Relaxed point defects in AlInCu2O4 (P2/c)

Each is one defect in a periodic cell, named by the atoms that it adds and removes. Nearby atoms may have rearranged, and its site needn't be the most stable one. Unless it was free, the lattice is the bulk crystal's, which may come from another functional.

O in place of one In atom (Al12Cu24In11O49, charge -5), loosely relaxed in r2SCAN:
96
Lattice="7.5457 6.2289 -5.0298 7.5457 -6.2289 -5.0298 -10.3872 0 -5.0289" pbc="T T T"
Al 4.324 0.643 -13.607
O 3.11 -0.815 -13.128
O 3.059 1.716 -12.897
O 4.942 0.334 -11.901
O 4.786 -2.293 -11.648
Cu 0.579 -2.163 -11.3
Al 9.573 -0.738 -11.321
Cu 6.618 0.542 -11.288
Cu 0.599 0.648 -11.316
Al 3.544 -0.635 -11.242
O 2.351 -2.208 -10.865
O 8.385 0.67 -10.732
O 2.243 0.466 -10.552
O -2.07 -0.717 -9.415
O 3.997 -0.673 -9.352
O 10.023 -0.651 -9.433
O -1.932 5.524 -9.381
O -2.005 2.095 -9.206
O 9.994 2.184 -9.185
O -2.124 -4.096 -9.107
O 3.917 -4.054 -9.141
O 3.993 2.09 -9.021
In 2.861 3.822 -8.973
Cu 5.71 -4.094 -8.772
In 2.691 -2.265 -8.775
Cu -0.324 -0.695 -8.752
Cu 11.756 -0.706 -8.753
Cu 5.767 -0.606 -8.771
Al -3.233 0.632 -8.796
Al 2.765 0.745 -8.838
Al 8.82 0.761 -8.844
Cu -0.225 2.072 -8.78
Cu 5.769 2.116 -8.766
Cu -0.185 5.57 -8.765
Cu -0.32 -4.099 -8.725
In 8.629 -2.272 -8.692
In -3.146 3.872 -8.732
Cu 11.787 1.936 -8.638
In -3.709 -2.657 -8.378
O 7.58 -0.454 -8.408
O -4.43 2.134 -8.395
O 1.545 2.171 -8.359
O 7.576 2.22 -8.405
O 1.504 -4.069 -8.345
O 1.572 5.56 -8.168
O -4.501 -0.592 -8.138
O 1.438 -0.627 -8.106
O 3.24 -5.589 -6.897
O 9.205 0.649 -6.903
O -2.781 0.681 -6.895
O 3.161 0.615 -6.849
O 3.122 -2.105 -6.673
O 3.207 4.066 -6.744
O 9.158 4.081 -6.663
O 9.203 -2.162 -6.647
O -2.775 -1.988 -6.642
O 6.82 -1.914 -6.634
Cu 4.987 -1.977 -6.489
In 2.053 -3.896 -6.258
Cu -6.988 -2.054 -6.271
Cu -1.026 -2.071 -6.268
Al -3.997 -0.693 -6.253
Al 1.922 -0.685 -6.258
Cu 4.959 0.601 -6.307
Cu -1.03 0.663 -6.255
In -4.03 2.292 -6.256
In 2.013 2.326 -6.266
In 7.949 2.294 -6.287
Cu 4.982 4.089 -6.271
Cu 4.96 -5.634 -6.172
Al 8.03 -0.697 -6.232
Cu -7.055 0.705 -6.212
Cu -0.983 4.046 -6.225
In 7.512 -3.809 -6.092
O -5.239 -1.991 -5.896
O 0.759 -2.146 -5.818
O 6.769 4.03 -5.83
O 0.811 4.071 -5.831
O 6.721 0.659 -5.663
O -5.272 0.692 -5.613
O 0.715 0.672 -5.604
O 6.706 -5.74 -5.545
O 5.512 -3.262 -5.021
O -3.542 -0.574 -4.361
O 2.394 -0.575 -4.34
O 2.359 2.206 -4.133
In 1.224 -2.27 -3.734
Cu -1.799 -0.597 -3.717
Cu 4.141 -0.539 -3.714
Al -4.806 0.71 -3.739
Al 1.163 0.772 -3.67
Cu 4.159 2.169 -3.741
O -0.059 2.138 -3.3
O -0.046 -0.628 -3.088
O 1.572 0.703 -1.793
Al 0.423 -0.697 -1.178

O in place of one In atom (Al12Cu24In11O49, charge -2, atomic moments summing to 1 μB), loosely relaxed in r2SCAN:
96
Lattice="7.5457 6.2289 -5.0298 7.5457 -6.2289 -5.0298 -10.3872 0 -5.0289" pbc="T T T"
Al 4.37 0.698 -13.792
O 3.108 -0.692 -13.178
O 4.839 0.57 -11.89
O 4.751 -2.179 -11.682
In 3.709 2.413 -11.473
Cu 0.594 0.67 -11.358
Cu 0.567 -2.101 -11.31
Al 3.566 -0.696 -11.298
Al 9.518 -0.716 -11.308
Cu 6.611 0.648 -11.319
O 2.345 -2.144 -10.899
O 2.339 0.678 -10.719
O 8.372 0.694 -10.689
O -1.941 -0.521 -9.46
O 3.982 -0.616 -9.401
O 9.996 -0.631 -9.409
O -1.977 5.514 -9.411
O 3.968 2.173 -9.254
O 3.965 -4.026 -9.176
O -2.02 2.178 -9.2
O -1.925 -4.248 -9.125
O 9.93 2.181 -9.076
Cu 5.761 -4.057 -8.787
In 2.679 -2.265 -8.806
Cu -0.255 -0.562 -8.81
Cu 5.742 -0.596 -8.791
Al -3.229 0.597 -8.787
Al 8.734 0.738 -8.793
Al 2.753 0.771 -8.842
Cu 5.738 2.142 -8.812
Cu 11.762 2.064 -8.778
Cu -0.236 2.164 -8.793
In -3.221 3.896 -8.783
In 2.791 3.945 -8.845
Cu -0.228 5.563 -8.793
Cu -0.193 -4.16 -8.664
In 8.691 -2.285 -8.731
Cu 11.73 -0.685 -8.74
O -4.431 -4.259 -8.36
O -4.431 2.178 -8.383
O 1.556 2.208 -8.388
O 7.511 2.187 -8.374
O 1.608 -4.057 -8.279
O 1.496 -0.554 -8.183
O 7.505 -0.571 -8.209
O 1.513 5.579 -8.168
O -4.514 -0.529 -8.113
O 3.242 -5.708 -6.945
O 9.208 0.641 -6.916
O -2.747 0.66 -6.888
O 3.203 0.701 -6.912
O 3.202 -1.97 -6.757
O 9.181 -2.134 -6.668
O 3.184 4.062 -6.699
O 9.162 4.085 -6.707
O -2.72 -2.085 -6.499
Al -3.965 -0.751 -6.371
Cu 5 -5.6 -6.318
Cu -6.977 -2.102 -6.309
Cu -0.946 -2.129 -6.273
Cu 4.976 -2.062 -6.286
Al 1.964 -0.655 -6.279
Cu -1.011 0.641 -6.265
Cu 4.955 0.627 -6.293
In -4 2.28 -6.276
In 1.953 2.336 -6.273
In 7.979 2.293 -6.266
Cu -1.014 4.109 -6.252
Cu 4.969 4.131 -6.3
In 2.282 -3.892 -6.199
Al 7.957 -0.724 -6.18
Cu -7.006 0.656 -6.238
In 7.893 -3.81 -6.029
O 6.747 -2.08 -6.047
O 0.855 -2.164 -5.884
O -5.199 -2.149 -5.894
O 6.746 4.069 -5.893
O 0.77 4.094 -5.834
O 6.691 0.665 -5.672
O 6.737 -5.649 -5.645
O 4.524 -3.834 -5.645
O -5.253 0.659 -5.614
O 0.734 0.666 -5.626
O -3.554 -0.583 -4.363
O 2.421 -0.589 -4.366
O 2.38 2.198 -4.162
In 1.15 -2.27 -3.778
Al -4.795 0.723 -3.764
Cu -1.808 -0.574 -3.747
Cu 4.17 -0.574 -3.706
Al 1.189 0.771 -3.692
Cu 4.169 2.147 -3.743
O -0.021 2.178 -3.259
O -0.055 -0.6 -3.125
O 1.629 0.675 -1.83
Al 0.431 -0.701 -1.229

O in place of one In atom (Al12Cu24In11O49, charge -4, atomic moments summing to 1 μB), loosely relaxed in r2SCAN:
96
Lattice="7.5457 6.2289 -5.0298 7.5457 -6.2289 -5.0298 -10.3872 0 -5.0289" pbc="T T T"
Al 4.364 0.683 -13.681
O 3.101 -0.749 -13.177
O 4.887 0.433 -11.944
O 4.776 -2.221 -11.674
Cu 0.581 -2.137 -11.314
Al 9.549 -0.766 -11.342
Al 3.558 -0.626 -11.281
Cu 6.565 0.542 -11.306
Cu 0.58 0.601 -11.302
Cu 0.555 4.165 -11.285
O 2.352 -2.189 -10.882
O 8.312 0.578 -10.679
O 2.262 0.504 -10.619
O 4.003 -0.678 -9.377
O 9.986 -0.681 -9.414
O -2.018 -0.649 -9.378
O -1.946 5.569 -9.435
O -1.997 2.148 -9.22
O 9.914 2.076 -9.183
O -2.058 -4.074 -9.13
O 3.95 -4.055 -9.142
O 3.996 2.085 -9.029
In 2.862 3.814 -9.001
Al 2.776 0.737 -8.875
In 2.715 -2.287 -8.787
In 8.728 -2.325 -8.772
Cu 11.739 -0.659 -8.766
Al -3.191 0.703 -8.767
Al 8.734 0.672 -8.78
Cu -0.216 2.106 -8.798
Cu 5.757 2.088 -8.751
In -3.162 3.921 -8.758
Cu -0.184 5.573 -8.814
Cu -0.282 -4.094 -8.7
Cu 5.73 -4.06 -8.694
Cu -0.287 -0.661 -8.728
Cu 5.733 -0.697 -8.702
Cu 11.731 1.994 -8.733
In -3.688 -2.464 -8.581
O 7.554 2.144 -8.387
O -4.399 2.201 -8.394
O 1.555 2.151 -8.381
O -4.461 -4.375 -8.309
O 1.526 -4.091 -8.343
O 1.567 5.554 -8.182
O 7.517 -0.658 -8.139
O 1.481 -0.631 -8.13
O -4.464 -0.439 -8.1
O 3.22 -5.613 -6.881
O 3.198 0.575 -6.864
O 9.194 0.598 -6.883
O -2.729 0.735 -6.874
O 3.208 4.057 -6.753
O 3.129 -2.18 -6.705
O 9.184 -2.184 -6.676
O -2.776 -1.983 -6.73
O 9.154 4.048 -6.679
Cu 4.987 -5.635 -6.273
In 1.982 -3.947 -6.252
Cu -1.033 -2.088 -6.322
Al -3.972 -0.685 -6.275
Al 1.954 -0.722 -6.27
Cu -6.971 0.639 -6.281
Cu 4.965 0.582 -6.275
Cu -0.994 0.694 -6.271
In -3.998 2.319 -6.256
In 2.052 2.293 -6.313
In 7.941 2.27 -6.284
Cu -0.986 4.052 -6.256
Cu 4.984 4.083 -6.305
In 7.953 -3.925 -6.169
Cu 4.949 -2.16 -6.233
Al 7.959 -0.774 -6.182
O -5.237 -1.972 -5.908
O 0.808 4.032 -5.858
O 6.763 4.044 -5.858
O 0.755 -2.17 -5.833
O 6.78 -2.183 -5.831
O 6.741 -5.648 -5.665
O 6.72 0.623 -5.65
O -5.232 0.711 -5.609
O 0.739 0.67 -5.641
O -3.526 -0.584 -4.369
O 2.381 -0.589 -4.375
O 4.536 -2.409 -4.178
O 2.395 2.165 -4.171
In 1.274 -2.314 -3.751
Cu -1.782 -0.611 -3.751
Cu 4.194 2.099 -3.752
Cu 4.162 -0.555 -3.713
Al -4.786 0.704 -3.748
Al 1.179 0.727 -3.75
O -0.01 2.153 -3.296
O -0.029 -0.65 -3.129
O 1.649 0.637 -1.862
Al 0.412 -0.729 -1.238

Cu in place of one O atom (Al12Cu25In12O47, charge +1), loosely relaxed in r2SCAN:
96
Lattice="7.5457 6.2289 -5.0298 7.5457 -6.2289 -5.0298 -10.3872 0 -5.0289" pbc="T T T"
Al 4.308 0.693 -13.848
O 3.057 -0.629 -13.209
O 4.789 0.589 -11.966
O 4.72 -2.157 -11.744
Cu 0.527 -2.129 -11.302
Al 3.523 -0.707 -11.325
Al 9.494 -0.727 -11.318
Cu 0.553 0.648 -11.348
Cu 6.543 0.618 -11.345
In 3.621 2.286 -11.335
O 2.318 -2.14 -10.887
O 8.287 0.642 -10.7
O 2.309 0.664 -10.709
O -1.969 -0.557 -9.437
O 3.986 -0.61 -9.434
O 9.954 -0.63 -9.436
O -2.016 5.554 -9.448
O -1.99 -4.17 -9.271
O 3.939 -4.091 -9.217
O -2.065 2.174 -9.2
O 3.914 2.19 -9.186
O 9.939 2.167 -9.18
Cu -0.221 -4.148 -8.843
Cu 5.721 -4.088 -8.815
In 2.784 -2.286 -8.785
In 8.73 -2.299 -8.796
Cu -0.219 -0.599 -8.845
Cu 5.736 -0.617 -8.805
Cu 11.698 -0.613 -8.802
Al -3.256 0.72 -8.824
Al 2.735 0.724 -8.815
Al 8.721 0.716 -8.801
Cu -0.283 2.144 -8.808
Cu 5.709 2.182 -8.817
In -3.29 3.925 -8.829
In 2.639 3.919 -8.823
Cu -0.273 5.571 -8.818
In -2.986 -2.308 -8.62
O -4.39 -4.054 -8.397
O 1.542 -4.037 -8.365
O -4.467 2.135 -8.373
O 1.499 2.145 -8.405
O 7.497 2.155 -8.411
O -4.462 -0.675 -8.18
O 1.515 -0.635 -8.191
O 7.478 -0.637 -8.165
O 1.482 5.618 -8.201
Cu -0.714 -2.41 -7.142
O 3.196 -5.624 -6.936
O -2.846 0.595 -6.893
O 3.178 0.637 -6.917
O 9.173 0.628 -6.916
O 9.127 -2.171 -6.689
O 3.214 -2.15 -6.69
O 3.134 4.059 -6.733
O 9.139 4.065 -6.733
Cu -6.983 -2.139 -6.398
Cu 4.934 -5.64 -6.289
In 2.038 -3.931 -6.253
In 7.852 -3.918 -6.294
Al 1.964 -0.725 -6.285
Al 7.924 -0.727 -6.269
Al -4.254 -0.563 -6.336
Cu -1.084 0.507 -6.262
Cu 4.93 0.633 -6.278
Cu -7.085 0.676 -6.275
In -4.011 2.346 -6.283
In 1.922 2.287 -6.291
In 7.952 2.296 -6.296
Cu -1.04 4.116 -6.298
Cu 4.927 4.075 -6.337
Cu 4.977 -2.113 -6.156
O 0.777 -2.19 -5.932
O -5.179 -2.134 -5.947
O 6.712 4.048 -5.911
O 0.744 4.072 -5.88
O 6.676 -5.628 -5.668
O 6.764 -2.15 -5.731
O 0.686 0.599 -5.673
O 6.687 0.639 -5.667
Cu -2.223 -1.97 -5.555
O -5.34 0.712 -5.631
O -3.591 -0.665 -4.452
O 2.392 -0.643 -4.401
O 2.356 2.144 -4.197
In 1.112 -2.298 -3.812
Cu 4.164 -0.701 -3.806
Al 1.155 0.715 -3.776
Al -4.846 0.752 -3.753
Cu 4.138 2.096 -3.776
Cu 4.194 -4.045 -3.741
Cu -1.872 -0.534 -3.664
O -0.049 2.172 -3.378
O -0.094 -0.622 -3.15
O 1.58 0.637 -1.895
Al 0.383 -0.732 -1.268

Cu in place of one O atom (Al12Cu25In12O47, charge -1), loosely relaxed in r2SCAN:
96
Lattice="7.5457 6.2289 -5.0298 7.5457 -6.2289 -5.0298 -10.3872 0 -5.0289" pbc="T T T"
Al 4.302 0.701 -13.818
O 3.039 -0.63 -13.191
O 4.79 0.544 -11.956
O 4.701 -2.171 -11.731
Cu 0.516 -2.123 -11.285
Al 3.52 -0.704 -11.301
Al 9.469 -0.733 -11.319
Cu 0.559 0.645 -11.312
Cu 6.537 0.622 -11.332
In 3.651 2.325 -11.267
Cu 0.478 4.162 -11.326
O 2.305 -2.144 -10.879
O 8.285 0.649 -10.681
O 2.323 0.666 -10.681
O -1.962 -0.437 -9.512
O 3.985 -0.645 -9.414
O 9.943 -0.633 -9.423
O -2.037 5.523 -9.441
O -1.976 -4.264 -9.305
O 3.932 -4.061 -9.199
O -2.09 2.208 -9.187
O 9.972 2.166 -9.161
O 3.908 2.073 -8.974
Cu -0.189 -0.49 -8.91
Cu -0.212 -4.195 -8.813
Cu 5.712 -4.074 -8.8
In 2.758 -2.291 -8.771
In 8.726 -2.3 -8.779
Cu 5.735 -0.629 -8.793
Cu 11.686 -0.608 -8.788
Al -3.266 0.712 -8.814
Al 2.724 0.706 -8.769
Al 8.734 0.72 -8.788
Cu 5.724 2.14 -8.777
Cu -0.297 2.176 -8.805
In -3.319 3.926 -8.811
In 2.773 3.903 -8.82
Cu -0.275 5.549 -8.817
In -2.747 -2.302 -8.544
O -4.351 -4.041 -8.375
O -4.49 2.13 -8.367
O 1.482 2.161 -8.392
O 7.523 2.152 -8.403
O 1.56 -4.056 -8.335
O -4.424 -0.699 -8.16
O 1.535 -0.629 -8.167
O 7.477 -0.634 -8.151
O 1.483 5.588 -8.177
Cu -0.551 -2.234 -7.243
O 3.183 -5.633 -6.909
O -2.854 0.606 -6.884
O 9.183 0.641 -6.923
O 3.146 0.617 -6.838
O 3.24 -2.153 -6.671
O 9.12 -2.168 -6.686
O 3.105 4.053 -6.685
O 9.085 4.07 -6.716
Cu 4.917 -5.661 -6.276
In 7.825 -3.916 -6.26
Al 7.916 -0.711 -6.256
Al -4.239 -0.597 -6.298
Cu -1.086 0.401 -6.272
Cu -7.104 0.682 -6.26
In -4.019 2.33 -6.273
In 1.873 2.283 -6.298
In 7.938 2.29 -6.277
Cu -1.064 4.122 -6.278
Cu 4.891 4.061 -6.28
In 2.058 -3.934 -6.232
Al 1.985 -0.73 -6.242
Cu 4.897 0.656 -6.242
Cu 5 -2.11 -6.121
O 0.827 -2.194 -5.892
O -5.296 -2.065 -5.879
O 6.679 4.041 -5.9
O 0.716 4.075 -5.849
O 6.648 -5.647 -5.66
O 6.786 -2.137 -5.697
O 6.651 0.667 -5.675
Cu -2.148 -2.164 -5.643
O 0.682 0.579 -5.641
O -5.351 0.731 -5.638
O -3.629 -0.552 -4.404
O 2.41 -0.645 -4.355
O 2.333 2.143 -4.192
In 1.129 -2.303 -3.788
Cu 4.199 -0.725 -3.775
Cu -1.87 -0.566 -3.764
Al 1.142 0.709 -3.759
Cu 4.119 2.079 -3.775
Cu 4.239 -4.026 -3.724
Al -4.853 0.74 -3.744
O -0.06 2.172 -3.357
O -0.116 -0.635 -3.159
O 1.554 0.63 -1.889
Al 0.346 -0.732 -1.255

Cu in place of one Al atom (Al11Cu25In12O48, charge -2), loosely relaxed in r2SCAN:
96
Lattice="7.5457 6.2289 -5.0298 7.5457 -6.2289 -5.0298 -10.3872 0 -5.0289" pbc="T T T"
Cu 4.304 0.728 -13.843
O 2.94 -0.796 -13.045
O 4.735 -2.184 -11.687
O 4.744 0.584 -11.695
Cu 0.556 4.085 -11.363
Cu 0.528 -2.141 -11.265
Al 3.508 -0.738 -11.27
Al 9.508 -0.724 -11.318
Cu 0.528 0.614 -11.296
In 3.537 2.271 -11.346
Cu 6.49 0.594 -11.195
O 2.311 -2.201 -10.816
O 8.275 0.619 -10.697
O 2.261 0.62 -10.637
O -1.861 5.437 -9.586
O 3.957 -0.651 -9.356
O -1.997 -0.582 -9.435
O 9.947 -0.631 -9.435
O -1.924 -3.862 -9.267
O 3.973 -4.088 -9.206
O 9.9 2.14 -9.226
O -2.04 2.189 -9.206
O 3.924 2.164 -9.193
Cu -0.178 -3.976 -8.866
Cu -0.19 5.554 -8.884
Cu 5.762 -4.124 -8.808
In -3.22 -2.274 -8.8
In 2.768 -2.316 -8.76
In 8.73 -2.301 -8.794
Cu -0.246 -0.621 -8.798
Cu 5.726 -0.621 -8.78
Al 2.732 0.715 -8.791
Al 8.712 0.711 -8.806
Al -3.231 0.752 -8.802
Cu -0.257 2.141 -8.799
Cu 5.715 2.113 -8.801
In 2.742 3.926 -8.812
In -3.233 4.034 -8.799
Cu 11.655 -0.692 -8.714
O 1.581 -4.085 -8.379
O 7.505 2.145 -8.4
O -4.422 2.187 -8.398
O 1.527 2.161 -8.379
O -4.532 -3.848 -8.336
O -4.461 -0.588 -8.172
O 1.504 -0.635 -8.152
O 7.487 -0.625 -8.182
O 1.524 5.598 -8.173
O 3.197 -5.614 -6.911
O -2.776 0.643 -6.907
O 3.196 0.632 -6.904
O 9.169 0.632 -6.919
O 9.163 4.026 -6.785
O 3.166 -2.17 -6.665
O -2.812 -2.134 -6.671
O 9.14 -2.147 -6.711
O 3.161 4.064 -6.7
Cu 4.982 -5.633 -6.416
In 1.964 -3.953 -6.288
In 7.938 -3.957 -6.261
Cu -1.027 -2.11 -6.295
Cu 4.954 -2.109 -6.272
Al -4.013 -0.716 -6.287
Al 1.966 -0.719 -6.287
Al 7.938 -0.714 -6.291
Cu -6.987 0.616 -6.306
Cu -1.025 0.634 -6.285
Cu 4.952 0.636 -6.288
In -4.023 2.309 -6.29
In 1.962 2.299 -6.289
In 7.951 2.311 -6.285
Cu -1.03 4.088 -6.256
Cu 4.955 4.091 -6.314
O 6.728 -5.641 -5.92
O 0.763 -2.169 -5.907
O -5.215 -2.148 -5.864
O 6.739 -2.132 -5.898
O 6.738 4.049 -5.916
O 0.764 4.065 -5.877
O -5.24 0.63 -5.656
O 0.733 0.629 -5.67
O 6.704 0.647 -5.669
O -3.56 -0.631 -4.392
O 2.427 -0.637 -4.422
O 2.399 2.159 -4.2
In 1.167 -2.316 -3.812
Cu -1.796 -0.628 -3.795
Cu 4.177 -0.626 -3.779
Al -4.784 0.711 -3.771
Al 1.199 0.713 -3.783
Cu 4.184 2.139 -3.782
Cu 4.116 -3.989 -3.724
O 0.007 2.163 -3.383
O -0.027 -0.652 -3.219
O 1.668 0.618 -1.937
Al 0.422 -0.736 -1.305

Cu in place of one Al atom (Al11Cu25In12O48, charge -1, atomic moments summing to 1 μB), loosely relaxed in r2SCAN:
96
Lattice="7.5457 6.2289 -5.0298 7.5457 -6.2289 -5.0298 -10.3872 0 -5.0289" pbc="T T T"
Cu 4.307 0.734 -13.789
O 3.057 -0.662 -13.134
O 4.743 -2.164 -11.703
O 4.762 0.626 -11.724
Cu 0.551 4.091 -11.353
Cu 0.536 -2.137 -11.293
Al 3.535 -0.714 -11.282
Al 9.522 -0.725 -11.313
Cu 0.537 0.616 -11.298
In 3.527 2.301 -11.305
Cu 6.515 0.606 -11.217
O 2.324 -2.165 -10.88
O 2.276 0.623 -10.653
O 8.288 0.611 -10.689
O -1.865 5.43 -9.566
O -1.999 -0.618 -9.427
O 3.968 -0.647 -9.378
O 9.976 -0.633 -9.421
O 3.95 -4.07 -9.207
O -2.023 -4.005 -9.228
O 9.894 2.144 -9.231
O -2.026 2.161 -9.215
O 3.932 2.164 -9.184
Cu -0.187 5.536 -8.871
Cu -0.25 -4.089 -8.823
Cu 5.746 -4.109 -8.818
In -3.245 -2.273 -8.805
In 2.74 -2.305 -8.788
In 8.744 -2.302 -8.792
Cu -0.25 -0.627 -8.796
Cu 5.732 -0.631 -8.78
Cu 11.721 -0.614 -8.765
Al -3.231 0.739 -8.805
Al 2.737 0.715 -8.792
Al 8.722 0.704 -8.8
Cu -0.245 2.129 -8.799
Cu 5.722 2.114 -8.791
In 2.751 3.937 -8.792
In -3.198 3.983 -8.803
O 1.539 -4.079 -8.397
O 7.51 2.137 -8.402
O -4.416 2.194 -8.403
O 1.537 2.164 -8.383
O -4.554 -3.846 -8.301
O -4.471 -0.586 -8.171
O 1.5 -0.632 -8.164
O 7.494 -0.64 -8.179
O 1.525 5.604 -8.166
O 3.195 -5.599 -6.915
O -2.775 0.648 -6.911
O 3.198 0.624 -6.908
O 9.178 0.616 -6.915
O 9.157 4.027 -6.775
O 3.161 -2.172 -6.689
O 9.141 -2.173 -6.694
O -2.816 -2.131 -6.68
O 3.172 4.065 -6.689
Cu 4.97 -5.625 -6.375
In 7.918 -3.958 -6.28
In 1.954 -3.943 -6.297
Cu -1.033 -2.108 -6.298
Cu 4.949 -2.123 -6.286
Al -4.014 -0.703 -6.285
Al 1.962 -0.72 -6.293
Al 7.94 -0.727 -6.286
Cu -6.995 0.624 -6.306
Cu -1.025 0.639 -6.286
Cu 4.953 0.624 -6.289
In -4.015 2.312 -6.298
In 1.97 2.298 -6.289
In 7.946 2.29 -6.294
Cu -1.02 4.096 -6.26
Cu 4.962 4.082 -6.304
O 0.755 -2.166 -5.911
O 6.736 -2.151 -5.897
O -5.22 -2.13 -5.851
O 6.742 4.041 -5.905
O 0.772 4.069 -5.868
O 6.719 -5.646 -5.85
O -5.248 0.646 -5.662
O 0.731 0.632 -5.672
O 6.705 0.63 -5.668
O -3.561 -0.62 -4.393
O 2.42 -0.64 -4.422
O 2.399 2.157 -4.192
In 1.155 -2.313 -3.816
Cu -1.802 -0.622 -3.79
Cu 4.167 -0.619 -3.78
Al -4.796 0.718 -3.776
Al 1.194 0.711 -3.786
Cu 4.187 2.141 -3.786
Cu 4.101 -3.982 -3.72
O -0.007 2.161 -3.389
O -0.039 -0.644 -3.199
O 1.655 0.621 -1.926
Al 0.417 -0.742 -1.295

Cu in place of one In atom (Al12Cu25In11O48, charge -2), loosely relaxed in r2SCAN:
96
Lattice="7.5457 6.2289 -5.0298 7.5457 -6.2289 -5.0298 -10.3872 0 -5.0289" pbc="T T T"
Al 4.308 0.721 -13.832
O 3.077 -0.67 -13.204
O 4.766 0.596 -11.935
O 4.731 -2.173 -11.713
In 3.564 2.353 -11.433
Cu 0.543 -2.116 -11.308
Al 3.528 -0.711 -11.321
Al 9.503 -0.724 -11.319
Cu 0.547 0.632 -11.332
Cu 6.515 0.613 -11.321
Cu 0.533 4.111 -11.324
O 2.33 -2.159 -10.901
O 2.304 0.646 -10.71
O 8.271 0.627 -10.698
O -1.974 -0.581 -9.45
O 3.977 -0.628 -9.426
O 9.954 -0.638 -9.434
O -2.002 5.562 -9.432
O 3.947 2.159 -9.258
O -2.018 -4.145 -9.174
O 3.946 -4.062 -9.208
O -2.033 2.165 -9.208
O 9.913 2.16 -9.22
Cu -0.253 -4.129 -8.783
Cu 5.732 -4.096 -8.773
Cu -3.227 -2.3 -8.793
In 2.745 -2.292 -8.799
In 8.699 -2.299 -8.774
Cu -0.252 -0.614 -8.819
Cu 5.732 -0.619 -8.792
Cu 11.709 -0.633 -8.8
Al -3.233 0.642 -8.804
Al 2.745 0.736 -8.836
Al 8.719 0.714 -8.798
Cu -0.245 2.121 -8.808
Cu 5.733 2.136 -8.837
In -3.234 3.914 -8.803
In 2.768 3.928 -8.833
Cu -0.247 5.597 -8.809
O -4.463 -4.154 -8.43
O 1.544 -4.066 -8.391
O -4.436 2.163 -8.397
O 1.546 2.17 -8.396
O 7.517 2.168 -8.399
O -4.487 -0.589 -8.16
O 1.508 -0.618 -8.184
O 7.49 -0.613 -8.187
O 1.508 5.592 -8.175
O 3.189 -5.602 -6.91
O -2.772 0.644 -6.906
O 3.192 0.637 -6.924
O 9.177 0.632 -6.926
O 3.158 -2.155 -6.694
O 9.152 -2.155 -6.694
O 3.16 4.066 -6.708
O 9.135 4.069 -6.705
O -2.804 -2.134 -6.649
Al -4.005 -0.744 -6.35
Cu 4.944 -5.613 -6.285
In 1.956 -3.929 -6.291
Cu -1.041 -2.117 -6.259
Cu 4.959 -2.114 -6.31
Al 1.96 -0.711 -6.289
Cu -7.015 0.633 -6.275
Cu -1.026 0.624 -6.283
Cu 4.945 0.624 -6.296
In -4.023 2.282 -6.295
In 1.959 2.301 -6.29
In 7.941 2.283 -6.282
Cu -1.031 4.095 -6.275
Cu 4.947 4.099 -6.294
In 7.892 -3.874 -6.176
Al 7.926 -0.743 -6.225
O -5.234 -2.152 -5.882
O 0.761 -2.151 -5.883
O 6.723 -2.131 -5.918
O 0.757 4.065 -5.868
O 6.733 4.059 -5.893
O 6.696 -5.631 -5.673
O -5.259 0.632 -5.652
O 0.728 0.637 -5.653
O 6.691 0.646 -5.672
O -3.573 -0.612 -4.388
O 2.414 -0.62 -4.393
O 2.373 2.168 -4.183
Cu 4.162 -4.141 -3.794
In 1.174 -2.291 -3.776
Cu -1.812 -0.615 -3.784
Cu 4.177 -0.625 -3.763
Al -4.804 0.716 -3.78
Cu 4.164 2.119 -3.775
Al 1.176 0.735 -3.74
O -0.027 2.161 -3.321
O -0.057 -0.626 -3.15
O 1.616 0.647 -1.864
Al 0.39 -0.71 -1.256
